Relaxed structures: Fd-3m NdPt2(110) on Pnma SrSnO3(001)

1 cell of NdPt2(110) on 1 of SrSnO3(001), with [1-10] along [100]; the film is strained by +4.5% and +4.4% in the plane and −3.3% along its normal. The learned potential PET-MAD placed the film on the substrate, for up to three pairs of terminations. DFT then relaxed up to 6 Å on each side of the interface, with the rest of the substrate held and the rest of the film rigid, and the same atoms of each slab alone.

The interface (10 Nd, 42 O, 20 Pt, 14 Sn and 14 Sr atoms), relaxed in r2SCAN+rVV10:
100
Lattice="5.7189 0 0 0 8.081 0 0 0 48" pbc="T T F"
O 3.877 4.15 7.147
O 1.741 7.946 7.248
O 0.167 2.074 7.912
Sr 2.769 2.086 8.044
Sr 2.857 6.077 8.239
Sn 5.439 4.011 8.336
Sn 0.165 0.056 8.376
O 5.6 6.061 8.583
O 4.072 0.272 9.357
O 1.373 3.887 9.646
O 4.222 3.526 9.821
O 1.148 0.187 10.119
O 2.856 6.059 10.767
Sn 2.881 0.006 11.151
Sr 5.653 2.052 11.184
Sn 2.849 4.03 11.164
Sr 0.142 6.07 11.192
O 2.812 2.007 11.575
O 4.475 4.323 12.41
O 4.475 7.799 12.41
O 1.615 4.323 12.785
O 1.615 7.799 12.785
O 0.071 2.02 13.647
Sn 0 0 14.027
Sn 0 4.04 14.027
Sr 3.007 6.061 13.998
Sr 2.712 2.02 14.056
O 5.648 6.061 14.408
O 4.103 0.282 15.269
O 4.103 3.758 15.269
O 1.244 0.282 15.644
O 1.244 3.758 15.644
O 2.789 6.061 16.506
Sn 2.859 0 16.886
Sr 5.571 2.02 16.857
Sn 2.859 4.04 16.886
Sr 0.148 6.061 16.915
O 2.93 2.02 17.267
O 4.475 4.323 18.128
O 4.475 7.799 18.128
O 1.615 4.323 18.503
O 1.615 7.799 18.503
O 0.071 2.02 19.365
Sn 0 0 19.745
Sn 0 4.04 19.745
Sr 3.007 6.061 19.716
Sr 2.712 2.02 19.774
O 5.648 6.061 20.126
O 4.103 0.282 20.988
O 4.103 3.758 20.988
O 1.271 3.713 21.319
O 1.237 0.299 21.379
O 2.826 6.072 22.222
Sn 2.855 0.002 22.614
Sr 5.601 2.057 22.622
Sn 2.835 4.029 22.605
Sr 0.087 6.028 22.579
O 2.931 1.994 23.081
O 4.344 4.257 23.944
O 4.518 7.745 23.865
O 1.387 4.434 24.019
O 1.568 7.705 24.227
O 0.329 1.994 25.202
Sr 3.001 6.06 25.31
Sn 0.021 0.033 25.49
Sn 0.126 4.022 25.585
Sr 2.908 2.133 25.663
O 4.027 0.108 26.572
O 1.983 4.212 26.615
O 0.861 7.19 27.092
Pt 4.453 4.403 27.687
Nd 1.504 5.362 28.475
Nd 4.667 7.799 28.704
Pt 0.211 2.616 29.317
Pt 3.097 2.611 29.324
Pt 1.66 0.557 30.236
Pt 4.462 4.862 30.229
Nd 4.517 1.618 31.632
Nd 1.661 3.752 31.618
Pt 0.234 6.7 31.616
Pt 3.092 6.744 31.613
Pt 1.631 0.617 32.925
Pt 4.515 4.691 32.883
Pt 0.222 2.683 34.201
Pt 3.072 2.675 34.203
Nd 1.642 5.753 34.203
Nd 4.508 7.688 34.2
Pt 4.507 4.733 35.519
Pt 1.647 0.648 35.603
Nd 4.505 1.658 36.763
Nd 1.647 3.698 36.751
Pt 0.22 6.721 36.907
Pt 3.083 6.723 36.904
Pt 4.512 4.74 38.17
Pt 1.651 0.397 38.471
Pt 0.248 2.645 39.133
Pt 3.059 2.644 39.136
Nd 4.505 7.945 39.67
Nd 1.644 5.469 39.762
Pt 4.508 5.337 40.714

The slab of Pnma SrSnO3(001) alone (42 O, 14 Sn and 14 Sr atoms), relaxed in r2SCAN+rVV10:
70
Lattice="5.7189 0 0 0 8.081 0 0 0 33.6" pbc="T T F"
O 3.877 4.15 7.071
O 1.741 7.946 7.172
O 0.167 2.074 7.836
Sr 2.769 2.086 7.968
Sr 2.857 6.077 8.163
Sn 0.165 0.056 8.3
Sn 5.439 4.011 8.261
O 5.6 6.061 8.507
O 4.072 0.272 9.281
O 1.373 3.887 9.57
O 4.222 3.526 9.745
O 1.148 0.187 10.043
O 2.856 6.059 10.691
Sn 2.881 0.006 11.075
Sr 5.653 2.052 11.108
Sn 2.849 4.03 11.088
Sr 0.142 6.07 11.116
O 2.812 2.007 11.499
O 4.475 4.323 12.334
O 4.475 7.799 12.334
O 1.615 4.323 12.709
O 1.615 7.799 12.709
O 0.071 2.02 13.571
Sr 3.007 6.061 13.922
Sn 0 0 13.951
Sr 2.712 2.02 13.98
Sn 0 4.04 13.951
O 5.648 6.061 14.332
O 4.103 0.282 15.193
O 4.103 3.758 15.193
O 1.244 0.282 15.568
O 1.244 3.758 15.568
O 2.789 6.061 16.43
Sn 2.859 0 16.81
Sr 5.571 2.02 16.781
Sn 2.859 4.04 16.81
Sr 0.148 6.061 16.84
O 2.93 2.02 17.191
O 4.475 4.323 18.052
O 4.475 7.799 18.052
O 1.615 4.323 18.427
O 1.615 7.799 18.427
O 0.071 2.02 19.289
Sr 3.007 6.061 19.64
Sn 0 0 19.669
Sr 2.712 2.02 19.699
Sn 0 4.04 19.669
O 5.648 6.061 20.05
O 4.103 0.282 20.912
O 4.103 3.758 20.912
O 1.287 3.731 21.209
O 1.222 0.226 21.332
O 2.941 6.066 22.146
Sr 5.598 2.024 22.514
Sn 2.863 4.041 22.524
Sr 0.038 6.054 22.512
Sn 2.842 8.072 22.551
O 2.846 2.018 22.913
O 4.568 7.918 23.591
O 1.428 4.502 23.811
O 4.308 4.169 24.074
O 1.644 7.815 24.332
O 0.115 2.017 25.131
Sn 5.558 8.031 25.33
Sn 0.272 4.068 25.357
Sr 2.87 2.001 25.453
Sr 2.946 6.003 25.628
O 5.567 6.013 25.741
O 3.977 0.116 26.444
O 1.847 3.946 26.514

The strained slab of Fd-3m NdPt2(110) alone (10 Nd and 20 Pt atoms), relaxed in r2SCAN+rVV10:
30
Lattice="5.7189 0 0 0 8.081 0 0 0 26.88" pbc="T T F"
Pt 4.492 5.386 6.986
Nd 1.632 5.569 8.133
Nd 4.492 7.835 8.231
Pt 0.234 2.591 8.583
Pt 3.031 2.588 8.583
Pt 1.631 0.369 9.283
Pt 4.49 4.697 9.497
Pt 0.208 6.653 10.832
Pt 3.056 6.655 10.832
Nd 4.493 1.671 10.93
Nd 1.634 3.643 10.905
Pt 1.631 0.61 12.11
Pt 4.489 4.646 12.124
Pt 0.209 2.638 13.44
Pt 3.058 2.63 13.442
Nd 1.629 5.707 13.442
Nd 4.494 7.642 13.439
Pt 1.634 0.603 14.842
Pt 4.493 4.688 14.758
Nd 4.492 1.613 16.002
Nd 1.634 3.653 15.989
Pt 0.207 6.676 16.146
Pt 3.069 6.678 16.143
Pt 4.498 4.695 17.409
Pt 1.637 0.351 17.709
Pt 0.234 2.6 18.372
Pt 3.045 2.599 18.374
Nd 4.491 7.9 18.909
Nd 1.63 5.424 19.001
Pt 4.495 5.292 19.953

The interface (10 Nd, 42 O, 20 Pt, 14 Sn and 14 Sr atoms), relaxed in r2SCAN+rVV10:
100
Lattice="5.7189 0 0 0 8.081 0 0 0 48" pbc="T T F"
O 1.72 4.113 7.145
O 1.72 8.008 7.146
O 5.391 2.02 7.722
Sr 2.829 2.022 7.862
Sr 2.865 6.062 8.065
Sn 0.104 0.051 8.23
Sn 0.104 3.989 8.229
O 5.427 6.061 8.321
O 4.044 0.218 9.283
O 4.045 3.822 9.284
O 1.123 0.256 9.952
O 1.123 3.783 9.951
O 2.738 6.06 10.597
Sn 2.858 -0.001 10.991
Sr 5.521 2.021 11.044
Sn 2.857 4.04 10.991
Sr 0.133 6.061 11.042
O 2.976 2.02 11.379
O 4.475 4.323 12.249
O 4.475 7.799 12.249
O 1.615 4.323 12.624
O 1.615 7.799 12.624
O 0.071 2.02 13.486
Sr 3.007 6.061 13.837
Sn 0 0 13.866
Sr 2.712 2.02 13.895
Sn 0 4.04 13.866
O 5.648 6.061 14.247
O 4.103 0.282 15.108
O 4.103 3.758 15.108
O 1.244 0.282 15.483
O 1.244 3.758 15.483
O 2.789 6.061 16.345
Sn 2.859 0 16.725
Sr 5.571 2.02 16.696
Sn 2.859 4.04 16.725
Sr 0.148 6.061 16.754
O 2.93 2.02 17.106
O 4.475 4.323 17.967
O 4.475 7.799 17.967
O 1.615 4.323 18.342
O 1.615 7.799 18.342
O 0.071 2.02 19.204
Sn 0 0 19.584
Sr 2.712 2.02 19.613
Sn 0 4.04 19.584
Sr 3.007 6.061 19.555
O 5.648 6.061 19.965
O 4.103 0.282 20.826
O 4.103 3.758 20.826
O 1.248 0.295 21.227
O 1.253 3.743 21.198
O 2.737 6.081 22.074
Sr 5.579 2.024 22.381
Sn 2.86 4.043 22.426
Sr 0.159 6.143 22.426
Sn 2.868 0.018 22.488
O 3.013 2.027 22.9
O 4.525 4.418 23.547
O 4.443 7.747 23.801
O 1.667 4.279 24.083
O 1.602 7.831 24.132
O 0.217 2.087 24.831
Sn 5.639 4.022 25.16
Sr 2.907 6.019 25.224
Sr 2.776 2.083 25.449
Sn 0.005 8.079 25.418
O 0.2 5.875 25.938
O 4.028 3.968 26.366
O 3.018 6.566 27.507
Pt 5.125 0.84 27.715
Nd 4.744 5.34 28.114
Nd 2.067 7.809 28.981
Pt 3.439 2.645 29.191
Pt 0.636 2.719 29.206
Pt 2.062 4.752 30.241
Pt 4.869 0.623 30.283
Nd 4.928 3.917 31.484
Pt 0.606 6.8 31.621
Pt 3.478 6.793 31.628
Nd 2.062 1.814 31.665
Pt 4.915 0.744 32.892
Pt 2.049 4.823 32.924
Pt 0.624 2.763 34.195
Pt 3.474 2.771 34.197
Nd 4.91 5.839 34.194
Nd 2.044 7.774 34.197
Pt 4.909 0.713 35.513
Pt 2.049 4.798 35.597
Nd 2.049 1.748 36.745
Nd 4.907 3.788 36.757
Pt 0.622 6.805 36.901
Pt 3.485 6.804 36.898
Pt 4.914 0.706 38.164
Pt 2.053 5.049 38.465
Pt 0.649 2.801 39.127
Pt 3.461 2.802 39.129
Nd 4.907 5.582 39.664
Nd 2.046 8.058 39.756
Pt 4.91 0.109 40.708

The slab of Pnma SrSnO3(001) alone (42 O, 14 Sn and 14 Sr atoms), relaxed in r2SCAN+rVV10:
70
Lattice="5.7189 0 0 0 8.081 0 0 0 33.6" pbc="T T F"
O 1.72 4.113 7.219
O 1.72 8.008 7.22
O 5.391 2.02 7.796
Sr 2.829 2.022 7.936
Sr 2.865 6.062 8.139
Sn 0.104 0.051 8.304
Sn 0.104 3.989 8.303
O 5.427 6.061 8.395
O 4.044 0.218 9.357
O 4.045 3.822 9.358
O 1.123 0.256 10.026
O 1.123 3.783 10.025
O 2.738 6.06 10.671
Sn 2.858 -0.001 11.065
Sr 5.521 2.021 11.119
Sn 2.857 4.04 11.065
Sr 0.133 6.061 11.116
O 2.976 2.02 11.453
O 4.475 4.323 12.323
O 4.475 7.799 12.323
O 1.615 4.323 12.698
O 1.615 7.799 12.698
O 0.071 2.02 13.56
Sn 0 0 13.94
Sn 0 4.04 13.94
Sr 3.007 6.061 13.911
Sr 2.712 2.02 13.969
O 5.648 6.061 14.321
O 4.103 0.282 15.182
O 4.103 3.758 15.182
O 1.244 0.282 15.557
O 1.244 3.758 15.557
O 2.789 6.061 16.419
Sn 2.859 0 16.799
Sr 5.571 2.02 16.77
Sn 2.859 4.04 16.799
Sr 0.148 6.061 16.828
O 2.93 2.02 17.18
O 4.475 4.323 18.041
O 4.475 7.799 18.041
O 1.615 4.323 18.416
O 1.615 7.799 18.416
O 0.071 2.02 19.278
Sr 3.007 6.061 19.629
Sn 0 0 19.658
Sr 2.712 2.02 19.688
Sn 0 4.04 19.658
O 5.648 6.061 20.039
O 4.103 0.282 20.9
O 4.103 3.758 20.9
O 1.264 0.284 21.286
O 1.264 3.757 21.286
O 2.756 6.061 22.149
Sn 2.875 0 22.545
Sr 5.6 2.021 22.486
Sn 2.875 4.042 22.545
Sr 0.213 6.061 22.485
O 2.987 2.021 22.938
O 4.617 4.288 23.569
O 4.616 7.834 23.57
O 1.693 4.268 24.255
O 1.692 7.855 24.255
O 0.29 2.022 25.188
Sn 5.626 4.091 25.292
Sn 5.626 8.033 25.292
Sr 2.864 2.022 25.476
Sr 2.902 6.062 25.715
O 0.299 6.062 25.792
O 4.023 0.081 26.382
O 4.023 3.963 26.382

The interface (10 Nd, 42 O, 20 Pt, 14 Sn and 14 Sr atoms), relaxed in r2SCAN+rVV10:
100
Lattice="5.7189 0 0 0 8.081 0 0 0 48" pbc="T T F"
O 1.72 4.113 7.373
O 1.72 8.008 7.373
O 5.391 2.02 7.95
Sr 2.829 2.022 8.09
Sr 2.865 6.062 8.293
Sn 0.104 0.051 8.458
Sn 0.104 3.989 8.457
O 5.427 6.061 8.549
O 4.044 0.218 9.511
O 4.045 3.822 9.512
O 1.123 0.256 10.179
O 1.123 3.783 10.178
O 2.738 6.06 10.824
Sn 2.858 -0.001 11.219
Sn 2.857 4.04 11.219
Sr 5.521 2.021 11.272
Sr 0.133 6.061 11.27
O 2.976 2.02 11.606
O 4.475 4.323 12.477
O 4.475 7.799 12.477
O 1.615 4.323 12.852
O 1.615 7.799 12.852
O 0.071 2.02 13.714
Sn 0 0 14.094
Sr 2.712 2.02 14.123
Sn 0 4.04 14.094
Sr 3.007 6.061 14.065
O 5.648 6.061 14.474
O 4.103 0.282 15.336
O 4.103 3.758 15.336
O 1.244 0.282 15.711
O 1.244 3.758 15.711
O 2.789 6.061 16.573
Sr 5.571 2.02 16.924
Sn 2.859 0 16.953
Sn 2.859 4.04 16.953
Sr 0.148 6.061 16.982
O 2.93 2.02 17.334
O 4.475 4.323 18.195
O 4.475 7.799 18.195
O 1.615 4.323 18.57
O 1.615 7.799 18.57
O 0.071 2.02 19.432
Sn 0 0 19.812
Sr 2.712 2.02 19.841
Sn 0 4.04 19.812
Sr 3.007 6.061 19.783
O 5.648 6.061 20.193
O 4.103 0.282 21.054
O 4.103 3.758 21.054
O 1.271 0.28 21.411
O 1.246 3.744 21.449
O 2.767 6.029 22.311
Sr 5.593 1.985 22.6
Sn 2.869 4.016 22.701
Sr 0.182 5.966 22.676
Sn 2.881 8.065 22.657
O 3.012 2.004 23.071
O 4.57 7.693 23.777
O 4.437 4.312 24.049
O 1.657 7.835 24.276
O 1.609 4.268 24.354
O 0.22 1.95 25.064
Sn 5.672 0.021 25.444
Sr 3.004 6.119 25.39
Sr 2.742 2.077 25.552
Sn 5.71 3.937 25.68
O 0.326 6.29 26.194
O 3.92 0.207 26.389
O 2.97 5.879 27.747
Nd 0.858 5.624 28.4
Nd 3.702 7.841 28.582
Pt 5.299 2.72 28.733
Pt 2.378 2.563 28.798
Pt 0.896 0.46 29.593
Pt 3.693 4.732 29.763
Pt 5.234 6.693 31.137
Nd 3.889 1.752 31.197
Nd 0.971 3.682 31.153
Pt 2.356 6.688 31.205
Pt 0.962 0.681 32.342
Pt 3.867 4.659 32.385
Pt 2.411 2.667 33.71
Pt 5.261 2.675 33.712
Nd 0.978 5.743 33.709
Nd 3.831 7.678 33.712
Pt 0.973 0.655 35.037
Pt 3.832 4.69 35.039
Nd 3.828 1.624 36.383
Nd 0.967 3.724 36.387
Pt 2.404 6.713 36.368
Pt 5.268 6.712 36.368
Pt 0.98 0.599 37.669
Pt 3.835 4.745 37.669
Pt 2.402 2.677 38.814
Pt 5.259 2.67 38.815
Nd 0.959 5.535 39.539
Nd 3.819 7.918 39.545
Pt 0.954 0.322 40.219
Pt 3.818 5.055 40.214

The strained slab of Fd-3m NdPt2(110) alone (10 Nd and 20 Pt atoms), relaxed in r2SCAN+rVV10:
30
Lattice="5.7189 0 0 0 8.081 0 0 0 25.6" pbc="T T F"
Nd 1.351 5.252 7.095
Nd 4.21 7.599 7.091
Pt 2.782 2.384 7.396
Pt 5.64 2.385 7.396
Pt 1.351 0.159 8.038
Pt 4.21 4.61 8.039
Pt 2.782 6.427 9.566
Pt 5.642 6.424 9.566
Nd 4.213 1.42 9.733
Nd 1.353 3.343 9.734
Pt 1.349 0.347 10.843
Pt 4.21 4.425 10.844
Pt 2.788 2.38 12.192
Pt 5.638 2.388 12.194
Nd 1.355 5.456 12.192
Nd 4.208 7.391 12.194
Pt 1.35 0.368 13.519
Pt 4.209 4.403 13.521
Nd 4.205 1.337 14.866
Nd 1.344 3.437 14.87
Pt 2.781 6.426 14.85
Pt 5.645 6.425 14.851
Pt 1.357 0.312 16.152
Pt 4.212 4.457 16.151
Pt 2.779 2.39 17.297
Pt 5.636 2.383 17.297
Nd 1.336 5.247 18.022
Nd 4.196 7.631 18.028
Pt 1.331 0.035 18.702
Pt 4.195 4.768 18.696
